Relaxed surfaces of Sr10As2S7 (P21/c)

Miller indices refer to the conventional cell with roughly a = 7.4 Å, b = 36.0 Å, c = 8.6 Å, beta = 106.7°. A slab's termination, or an adsorbate's site, needn't be the most stable one. Unless it was free, the lattice is the bulk crystal's, which may come from another functional.

A (10-1) slab (16 As, 56 S and 80 Sr atoms), relaxed in r2SCAN with the first 88 atoms held:
152
Lattice="9.6409 0 0 0 36.251 0 0 0 31.0956" pbc="T T F"
Sr 1.95 21.746 11.932
Sr 1.958 32.593 11.938
Sr 8.676 5.422 12.222
Sr 8.704 12.697 12.21
S 8.701 22.644 12.202
S 8.663 31.697 12.211
S 5.771 4.518 12.503
S 5.809 13.571 12.493
Sr 5.795 23.548 12.482
Sr 5.767 30.823 12.494
Sr 2.88 3.62 12.772
Sr 2.872 14.468 12.766
S 2.931 24.499 12.817
As 2.946 29.724 12.833
Sr 9.617 25.295 13.039
S 0 2.713 13.06
S 9.628 15.416 13.076
Sr 9.626 29.069 13.081
Sr 6.751 1.808 13.366
Sr 6.749 16.32 13.365
S 3.857 0.911 13.657
S 3.859 17.208 13.655
As 7.07 27.211 13.653
Sr 4.031 27.102 13.809
Sr 0.97 0 13.95
Sr 0.97 18.126 13.95
Sr 7.55 9.149 14.091
As 4.511 9.04 14.247
S 7.722 19.043 14.245
S 7.724 35.34 14.243
Sr 4.832 19.931 14.535
Sr 4.83 34.443 14.534
Sr 1.955 7.182 14.819
S 1.953 20.835 14.824
S 1.94 33.538 14.84
Sr 1.964 10.956 14.861
As 8.635 6.527 15.067
S 8.649 11.752 15.083
Sr 8.708 21.783 15.134
Sr 8.701 32.631 15.128
Sr 5.814 5.428 15.405
Sr 5.786 12.703 15.418
S 5.772 22.68 15.407
S 5.81 31.733 15.397
S 2.918 4.554 15.689
S 2.88 13.607 15.698
Sr 2.877 23.554 15.69
Sr 2.904 30.829 15.678
Sr 9.623 3.658 15.961
Sr 9.63 14.505 15.968
As 0.056 24.653 16.029
S 0.041 29.878 16.012
Sr 6.727 29.082 16.235
S 6.738 2.709 16.272
S 6.75 15.413 16.255
Sr 6.736 25.308 16.277
Sr 3.858 1.806 16.56
Sr 3.861 16.318 16.561
As 4.179 27.166 16.848
S 0.969 0.918 16.851
S 0.967 17.214 16.852
Sr 1.141 27.275 17.004
Sr 7.721 0 17.146
Sr 7.721 18.126 17.146
Sr 4.659 8.976 17.287
As 1.621 9.085 17.443
S 4.834 19.037 17.439
S 4.832 35.333 17.441
Sr 1.94 19.933 17.73
Sr 1.942 34.445 17.731
Sr 8.705 10.943 18.015
S 8.691 20.838 18.036
S 8.703 33.542 18.019
Sr 8.714 7.169 18.057
S 5.759 6.373 18.279
As 5.744 11.598 18.262
Sr 5.811 21.746 18.323
Sr 5.818 32.593 18.33
Sr 2.896 5.422 18.614
Sr 2.923 12.697 18.601
S 2.92 22.644 18.593
S 2.882 31.697 18.602
S 9.631 4.518 18.894
S 0.028 13.571 18.884
Sr 0.014 23.548 18.873
Sr 9.628 30.823 18.886
Sr 6.74 3.62 19.164
Sr 6.733 14.468 19.157
Sr 3.572 9.133 7.602
As 0.59 9.226 7.889
As 4.78 6.542 8.55
Sr 7.779 7.185 8.511
Sr 7.735 10.977 8.585
S 4.793 11.696 8.625
Sr 1.986 5.385 9.072
Sr 1.901 12.653 9.064
S 8.635 13.623 9.324
S 8.723 4.559 9.351
Sr 5.774 3.664 9.625
Sr 5.747 14.49 9.666
S 2.89 2.7 9.924
S 2.884 15.408 9.879
Sr 0.003 1.806 10.258
Sr 0.002 16.301 10.263
S 6.755 0.92 10.493
S 6.74 17.216 10.489
Sr 3.867 0.006 10.841
Sr 3.856 18.099 10.843
Sr 0.822 8.994 10.905
As 7.407 9.092 11.066
S 0.974 19.042 11.068
S 0.972 35.336 11.081
Sr 7.725 19.901 11.427
Sr 7.723 34.452 11.422
Sr 4.85 7.171 11.611
Sr 4.834 10.929 11.606
S 4.842 20.875 11.643
S 4.847 33.545 11.659
S 1.911 6.367 11.878
As 1.891 11.625 11.882
S 6.78 24.493 19.217
As 6.799 29.751 19.213
S 3.844 15.42 19.437
S 3.848 2.75 19.453
Sr 3.84 25.297 19.484
Sr 3.856 29.055 19.49
Sr 0.966 1.776 19.669
Sr 0.967 16.327 19.674
S 7.716 0.917 20.027
S 7.719 17.211 20.014
As 1.283 27.217 20.029
Sr 7.869 27.119 20.19
Sr 4.824 18.132 20.254
Sr 4.835 36.224 20.252
S 1.936 19.046 20.602
S 1.951 35.341 20.606
Sr 8.688 19.931 20.837
Sr 8.689 34.427 20.832
S 5.8 20.826 21.172
S 5.806 33.534 21.217
Sr 2.943 32.616 21.429
Sr 2.917 21.79 21.471
S 9.608 22.685 21.744
S 0.056 31.749 21.771
Sr 6.705 23.511 22.023
Sr 6.789 30.779 22.031
As 3.911 24.667 22.546
Sr 0.956 29.103 22.511
S 3.898 29.821 22.471
Sr 0.912 25.311 22.584
As 8.101 27.351 23.206
Sr 5.118 27.258 23.494

A (11-1) slab (16 As, 56 S and 80 Sr atoms), relaxed in r2SCAN with the first 94 atoms held:
152
Lattice="9.6409 0 0 -3.8603 36.8101 0 0 0 31.8746" pbc="T T F"
Sr -1.953 31.162 12.01
Sr 6.753 20.082 12.128
S 4.801 13.652 12.176
As 4.867 30.021 12.152
Sr 1.906 29.333 12.283
As -0.651 27.404 12.523
Sr 1.91 14.489 12.597
S 3.873 20.921 12.569
Sr 5.952 27.27 12.658
Sr 6.58 8.815 12.936
S -0.97 15.333 13.038
Sr 0.988 21.801 13.04
As 3.541 8.896 13.109
Sr 0.994 6.902 13.38
S 7.679 6.079 13.461
Sr 5.781 16.171 13.496
S -1.948 22.637 13.464
Sr 4.816 5.085 13.626
S 1.91 4.146 13.745
Sr 8.66 3.215 13.854
S 2.887 17.004 13.938
Sr 4.797 23.449 13.895
S 5.78 2.271 13.98
Sr 0.985 10.626 13.994
Sr 2.891 1.327 14.124
S -0.003 0.393 14.255
As 7.665 11.228 14.352
Sr 0 17.85 14.386
As 1.976 24.472 14.419
Sr 2.89 36.255 14.386
S 0.003 35.307 14.516
Sr -2.891 34.373 14.647
S 6.754 18.696 14.833
Sr -0.985 25.074 14.777
S 3.861 33.429 14.791
Sr 4.844 12.251 14.876
Sr 0.98 32.485 14.917
S -1.91 31.555 15.026
Sr 4.825 30.615 15.146
S 1.948 13.063 15.307
Sr 3.86 19.529 15.275
S 1.961 29.621 15.31
Sr -0.994 28.798 15.391
Sr -0.988 13.899 15.731
S 0.97 20.367 15.733
As 6.1 26.805 15.662
Sr 3.061 26.885 15.835
Sr 3.689 8.431 16.113
As 0.651 8.296 16.248
S 5.768 14.779 16.202
Sr -1.91 21.211 16.174
Sr 7.735 6.368 16.488
As 4.774 5.679 16.619
Sr 2.888 15.619 16.643
S 4.84 22.048 16.595
Sr 1.953 4.538 16.762
S 8.699 3.629 16.889
Sr 5.763 2.698 17.002
Sr 1.934 22.89 17.029
S 2.877 1.71 17.143
S -0.001 16.443 17.083
Sr 7.744 10.077 17.185
Sr -0.002 0.77 17.27
S 2.889 36.656 17.402
S 4.789 10.822 17.542
Sr 6.751 17.295 17.533
S -0.929 23.768 17.523
Sr 0 35.7 17.533
S -2.889 34.745 17.664
Sr 3.862 33.82 17.796
Sr 5.757 24.514 17.88
S 0.983 32.881 17.923
Sr 1.926 11.7 18.037
S 3.862 18.148 17.982
Sr -1.902 31.893 18.064
S 4.802 30.962 18.177
Sr 1.907 30.052 18.304
Sr 0.972 18.972 18.423
As -0.914 28.911 18.447
S -0.98 12.542 18.47
Sr 5.766 28.223 18.577
As 3.209 26.294 18.817
Sr 5.77 13.379 18.891
S -1.907 19.812 18.863
Sr 0.171 26.16 18.952
Sr 0.799 7.706 19.23
S 2.89 14.224 19.332
Sr 4.848 20.692 19.334
As 7.402 7.786 19.403
Sr 4.854 5.792 19.675
S 1.899 4.97 19.755
Sr 0 15.062 19.791
S 1.912 21.528 19.758
Sr 8.676 3.975 19.92
Sr 6.314 11.682 7.823
As 3.567 12.457 8.072
Sr 0.949 13.584 8.762
S 7.652 14.08 8.991
Sr 4.735 15.013 9.495
Sr -0.038 9.452 9.764
As 6.57 9.485 9.944
S 1.861 15.985 10.011
Sr 3.926 7.446 10.248
As 0.974 6.724 10.254
Sr 7.79 5.581 10.523
Sr -1.027 16.724 10.458
S 4.889 4.735 10.645
Sr 1.932 3.77 10.771
S 5.76 17.556 10.821
S 8.677 2.793 10.895
Sr 3.816 11.217 10.85
S 2.904 0.943 11.149
Sr 5.794 1.852 11.064
S 0.886 11.897 11.238
Sr 2.878 18.419 11.335
Sr -3.855 36.786 11.324
S 2.896 35.851 11.415
Sr 0.006 34.914 11.585
Sr 7.669 12.74 11.699
S -0.02 19.254 11.722
S -2.877 33.997 11.675
Sr 3.874 32.98 11.825
S 0.937 32.104 11.945
Sr 2.895 2.11 20.056
S 5.802 3.04 20.063
S 6.755 15.896 20.231
Sr -0.964 22.334 20.175
Sr 6.751 0.228 20.319
S 0.003 1.192 20.276
S -0.003 36.11 20.524
Sr 3.873 16.741 20.566
Sr -2.89 35.176 20.575
As 5.91 23.454 20.805
Sr 0.967 33.309 20.831
S 3.859 34.218 20.791
S 0.97 17.56 21.106
Sr 2.935 23.948 21.091
Sr 4.829 31.432 21.107
S -1.934 32.361 21.074
S 1.938 30.462 21.331
Sr -0.978 29.616 21.363
Sr -1.904 18.419 21.459
Sr 2.864 27.749 21.564
S 5.769 28.544 21.67
S 4.85 19.197 21.957
As 0.353 25.714 22.06
Sr -2.669 25.919 22.113
Sr 1.956 20.046 22.344
S -0.926 20.984 22.927
Sr 5.737 21.642 23.201
S 2.965 22.446 23.705
Sr 0.356 23.366 24.007

A (010) slab (8 As, 28 S and 40 Sr atoms), relaxed in r2SCAN with the first 56 atoms held:
76
Lattice="7.4667 0 0 -2.4823 8.2524 0 0 0 49.8571" pbc="T T F"
S 1.256 0.39 12.173
S 0.023 4.497 12.17
Sr 2.498 3.003 13.077
Sr 1.255 7.128 13.075
S 4.984 1.503 13.971
S 3.743 5.627 13.964
Sr 0 0 14.882
Sr -1.241 4.126 14.882
S 1.241 2.625 15.8
S 0 6.749 15.793
Sr 3.73 1.124 16.69
Sr 2.486 5.249 16.688
S 4.962 3.756 17.595
S 3.728 7.863 17.592
Sr -0.03 2.241 18.54
Sr -1.262 6.37 18.503
S 2.484 0.731 19.4
S 1.255 4.895 19.437
Sr 3.747 3.364 20.305
Sr 2.509 7.52 20.311
S 4.94 5.988 21.255
As 6.16 1.857 21.41
Sr 1.294 0.38 22.052
Sr 0.012 4.52 22.065
Sr 3.523 5.559 23.859
As 0.844 7.004 23.923
Sr 4.764 1.433 24.032
As 2.085 2.878 23.968
Sr 1.253 0.394 25.826
Sr 0.052 4.506 25.839
As 4.919 5.983 26.481
S 6.182 1.861 26.635
Sr 3.75 3.393 27.579
Sr 2.505 7.49 27.585
S 2.496 0.769 28.453
S 1.243 4.858 28.49
Sr -0.021 2.244 29.387
Sr -1.271 6.367 29.35
S 4.97 3.737 30.299
S 3.721 7.882 30.295
Sr 3.728 1.123 31.202
Sr 2.489 5.25 31.2
S 1.242 2.623 32.097
S 0 6.751 32.09
Sr 0 0 33.008
Sr -1.241 4.126 33.008
S 4.984 1.501 33.926
S 3.743 5.629 33.919
Sr 2.496 3.002 34.816
Sr 1.257 7.13 34.814
S 1.264 0.37 35.721
S 0.015 4.516 35.717
Sr 5.005 6.009 36.628
Sr 6.256 1.886 36.665
S 3.741 3.395 37.526
S 2.489 7.484 37.562
Sr 5.215 3.726 7.734
Sr 3.906 8.019 7.743
As -1.196 6.386 8.301
S 0.036 2.261 8.605
Sr 2.452 0.727 9.459
Sr 1.196 4.873 9.506
S 3.742 3.367 10.261
S 2.505 7.518 10.283
Sr 5.005 6.012 11.218
Sr 6.234 1.876 11.297
Sr 2.513 0.76 38.497
Sr 1.271 4.882 38.498
S -1.257 6.36 39.397
As 0.028 2.278 39.606
Sr 4.888 3.733 40.205
Sr 3.697 7.857 40.202
As 3.776 1.092 41.518
As 2.631 5.349 41.617
Sr 0.051 6.739 41.942
Sr 1.434 2.708 42.188

A (12-1) slab (16 As, 56 S and 80 Sr atoms), relaxed in r2SCAN with the first 101 atoms held:
152
Lattice="9.6409 0 0 1.9203 38.4387 0 0 0 30.705" pbc="T T F"
Sr 0.983 13.616 12.006
As 5.13 28.949 12.166
Sr 7.686 30.891 12.244
As 10.647 31.592 12.229
S 3.832 24.093 12.313
Sr 2.091 28.794 12.277
Sr 3.827 32.741 12.275
S 6.723 33.659 12.298
Sr 9.659 34.595 12.339
Sr 0 0 12.439
Sr 5.781 19.219 12.439
S 2.903 35.593 12.362
Sr 5.783 36.541 12.39
S 8.672 37.475 12.412
S 2.889 0.964 12.466
Sr 5.779 1.898 12.487
S 8.658 2.846 12.516
Sr 1.902 3.843 12.538
S 4.839 4.78 12.579
Sr 7.734 5.698 12.603
As 0.914 6.847 12.649
Sr 3.875 7.547 12.633
Sr 9.47 9.644 12.601
S 7.729 14.346 12.564
As 6.432 9.489 12.712
Sr 10.578 24.823 12.871
S 2.893 19.981 13.018
Sr 4.793 15.101 13.119
Sr 9.641 20.73 13.591
As 7.757 25.746 13.556
S 1.907 15.892 13.728
Sr 3.884 11.093 13.928
Sr 4.796 26.282 14.008
S 6.751 21.482 14.18
Sr 8.669 16.648 14.3
S 0.929 11.769 14.402
Sr 3.871 22.242 14.753
S 5.779 17.389 14.869
Sr 7.706 12.555 15.034
As 2.239 27.844 15.165
Sr 4.787 29.855 15.223
S 10.621 22.999 15.306
Sr 8.842 27.895 15.348
S 7.742 30.68 15.278
Sr 10.605 31.688 15.279
S 3.87 32.634 15.315
Sr 6.761 33.57 15.359
S 9.641 34.522 15.39
Sr 2.89 35.477 15.402
S 5.784 36.419 15.426
Sr 2.891 0.836 15.503
S 5.78 1.792 15.515
Sr 8.66 2.743 15.546
Sr 2.89 18.157 15.452
Sr 8.671 37.376 15.452
S 1.917 38.333 15.479
S 1.91 3.679 15.59
Sr 4.816 4.626 15.626
S 7.679 5.633 15.627
Sr 6.58 8.418 15.557
S 4.801 13.314 15.599
Sr 0.994 6.458 15.682
As 3.541 8.469 15.74
Sr 7.715 23.759 15.871
S 9.642 18.924 16.036
Sr 1.91 14.071 16.152
S 4.852 24.544 16.503
Sr 6.753 19.665 16.605
S 8.671 14.832 16.725
Sr 0.985 10.031 16.897
Sr 1.897 25.221 16.977
S 3.873 20.421 17.177
As 7.665 10.567 17.349
Sr 5.781 15.583 17.314
Sr 10.629 21.212 17.786
S 2.887 16.332 17.887
Sr 4.844 11.49 18.034
As 8.99 26.824 18.193
S 7.693 21.967 18.341
Sr 5.952 26.669 18.304
Sr 1.906 28.766 18.272
As 4.867 29.466 18.256
Sr 7.688 30.615 18.302
S 10.583 31.534 18.326
Sr 3.878 32.47 18.367
S 6.763 33.468 18.389
Sr 9.643 34.416 18.418
S 2.892 35.35 18.439
S 2.877 0.72 18.543
Sr 9.641 17.094 18.466
Sr 5.781 36.313 18.466
S 8.669 37.277 18.493
Sr 1.918 38.211 18.515
Sr 5.763 1.718 18.566
S 8.699 2.654 18.607
Sr 1.953 3.573 18.63
Sr 3.689 7.519 18.628
S 1.948 12.22 18.592
As 4.774 4.722 18.676
Sr 7.735 5.422 18.66
As 0.651 7.364 18.739
S 7.37 18.173 7.912
Sr 4.794 19.053 8.514
S 1.979 19.645 9.02
Sr 3.423 14.759 9.165
Sr 8.716 20.25 9.41
S 0.801 15.313 9.705
Sr 7.771 16.405 10.03
S 5.791 21.136 10.173
S 4.754 16.854 10.645
Sr 2.865 21.831 10.689
Sr 6.511 12 11.054
As 3.733 12.636 11.215
Sr 1.854 17.752 11.212
S 9.636 22.564 11.235
Sr 6.773 23.372 11.798
S 8.647 18.455 11.927
Sr 8.944 12.779 18.864
Sr 4.816 22.702 18.882
S 6.762 17.77 19.053
Sr 3.865 18.617 19.507
As 2.049 23.686 19.695
S 4.984 9.571 20.135
Sr 8.715 24.144 20.05
Sr 7.604 8.65 20.195
S 0.981 19.295 20.151
Sr 7.726 20.094 20.653
Sr 8.644 27.818 21.143
Sr 4.8 29.707 21.25
As 6.133 25.7 21.294
Sr 10.609 31.535 21.295
Sr 6.75 33.436 21.332
S 4.854 20.899 21.375
Sr 3.113 25.926 21.365
S 1.907 28.575 21.377
S 7.716 30.523 21.354
S 3.845 32.445 21.41
S 9.642 34.319 21.436
Sr 2.892 35.33 21.384
Sr 8.691 37.207 21.436
Sr 2.897 0.662 21.492
S 5.783 36.23 21.482
S 1.932 38.154 21.531
S 5.804 1.546 21.603
Sr 8.667 2.634 21.585
Sr 4.962 4.342 21.638
Sr 0.877 6.212 21.56
S 1.977 3.531 21.677
As 7.666 5.756 21.759
Sr 1.876 21.517 21.762
S 8.744 22.219 22.386
Sr 6.137 23.08 22.834
